Crystal record: Pt4Bi3SbAs4 (R3)

This crystal was derived from PtSbAs (P213; itself a constructed crystal) by replacing 75% of the Sb by Bi in an ordered pattern.

How was it computed?
Structure relaxed by r2SCAN in the program VASP. Also run on that structure: the hybrid HSE06 (VASP). Relaxed separately: PBEsol (VASP).

Computing times, on virtual CPUs of a shared Intel Xeon server
Method | k-points | One run
r2SCAN (VASP) | 5×5×5 | 3.3 min on 2 CPUs
PBEsol (VASP) | 5×5×5 | 3 min on 1 CPU
TPSS (VASP) | 5×5×5 | 6.2 min on 1 CPU
sX-LDA (VASP) | 3×3×3 | 9 min on 16 CPUs
HSE06 (VASP) | 6×6×6 | 52 min on 16 CPUs
One run is the wall time to compute the 12-atom cell from scratch, at fixed geometry with those k-points, plus any analysis of its bands, orbitals and charges, which differs between methods. HSE06 (VASP) takes its exact exchange from every second k-point along each axis.

Optical values are for the mean permittivity over polarisations, from direct transitions, broadened by 0.1 eV or more, and lack excitons, local fields and phonons. They have a k-mesh of their own (8×8×8), which can leave them a few per cent off. Free electrons have Gaussian fillings of 0.2 eV here, and an assumed damping of 0.1 eV. In tests on known metals, the reflectance of orange or red light was typically 5 points off, but up to 30 in coloured ones such as copper and gold. In tests on known crystals, the index and extinction at 193 nm were typically 0.1 off, and at times 0.6. HSE06 tends to make a metal's bands too wide and its moments too large, so a GGA is often nearer to measurement. The density of states is a broadened average over interpolated bands, and can be 20% or more from the value at the Fermi level itself.

What does the calculation predict?
Property | Method and value
Formation energy (eV/atom) | r2SCAN gives −0.420, PBEsol gives −0.385
Volume per atom (Å³) | r2SCAN gives 21.43, PBEsol gives 21.05
Reflectance at 589 nm (%) | r2SCAN gives 57.6, PBEsol gives 59.2
Refractive index at 589 nm | r2SCAN gives 4.72, PBEsol gives 4.48
Extinction coefficient at 193 nm | r2SCAN gives 2.31, PBEsol gives 2.30
Density of states within 0.4 eV of E_F (states/eV per atom) | r2SCAN gives 0.19, HSE06 gives 0.13, PBEsol gives 0.23

It has no band gap in r2SCAN, and the states at the Fermi level are mainly Pt d, As p and Bi p. It has none in HSE06 either.

What is known of its stability?
Its r2SCAN energy of mixing from PtSbAs and PtBiAs in the P213 structure is +6 meV/atom.

Where are the atoms?
{"space_group": "R3 (No. 146, hexagonal axes)", "abc_angstrom": [8.941, 8.941, 11.146], "angles": [90, 90, 120], "sites": [["As", "9b", 0.0839, 0.6649, 0.0404], ["As", "3a", 0, 0, 0.8815], ["Bi", "9b", 0.0834, 0.4157, 0.2932], ["Sb", "3a", 0, 0, 0.1205], ["Pt", "9b", 0.3381, 0.1881, 0.172], ["Pt", "3a", 0, 0, 0.4815]]}